Relaxed surfaces of AgBiO2 (P21/m)

Miller indices refer to the conventional cell with roughly a = 6.6 Å, b = 3.5 Å, c = 6.7 Å, beta = 114.9°. A slab's termination, or an adsorbate's site, needn't be the most stable one. Unless it was free, the lattice is the bulk crystal's, which may come from another functional.

A (001) slab (6 Ag, 6 Bi and 12 O atoms), relaxed in r2SCAN+rVV10:
24
Lattice="3.5711 0 0 0 6.6071 0 0 0 30.2844" pbc="T T F"
O 2.678 5.255 7.429
Bi 0.893 3.941 7.671
Ag 2.678 0.588 8.101
O 2.678 2.572 8.691
O 0.893 4.462 9.711
Ag 0.893 6.462 10.247
Bi 2.678 3.121 10.774
O 0.893 1.784 11
O 2.678 2.166 13.345
Bi 0.893 0.817 13.575
Ag 2.678 4.102 14.075
O 2.678 6.085 14.645
O 0.893 1.403 15.64
Ag 0.893 3.386 16.209
Bi 2.678 0.063 16.709
O 0.893 5.322 16.94
O 2.678 5.703 19.285
Bi 0.893 4.366 19.511
Ag 2.678 1.026 20.037
O 2.678 3.026 20.573
O 0.893 4.916 21.593
Ag 0.893 0.293 22.184
Bi 2.678 3.547 22.614
O 0.893 2.233 22.855

A (001) slab (8 Ag, 8 Bi and 16 O atoms), relaxed in r2SCAN+rVV10 with the first 10 atoms held:
32
Lattice="3.5711 0 0 0 6.6071 0 0 0 36.337" pbc="T T F"
O 2.678 6.073 14.632
O 0.893 1.415 15.652
Ag 0.893 3.391 16.243
Bi 2.678 0.089 16.73
O 0.893 5.312 17.002
O 2.678 5.919 19.335
Bi 0.893 4.535 19.607
Ag 2.678 1.233 20.094
O 2.678 3.21 20.685
O 0.893 5.158 21.705
O 2.678 5.257 7.442
Bi 0.893 3.944 7.683
Ag 2.678 0.591 8.111
O 2.678 2.574 8.704
O 0.893 4.464 9.724
Ag 0.893 6.465 10.257
Bi 2.678 3.123 10.786
O 0.893 1.786 11.012
O 2.678 2.159 13.359
Bi 0.893 0.812 13.582
Ag 2.678 4.09 14.088
Ag 0.893 0.535 22.249
Bi 2.678 3.813 22.755
O 0.893 2.466 22.978
O 2.678 2.838 25.325
Bi 0.893 1.501 25.551
Ag 2.678 4.767 26.08
O 2.678 0.16 26.613
O 0.893 2.05 27.633
Ag 0.893 4.034 28.226
Bi 2.678 0.681 28.654
O 0.893 5.974 28.895
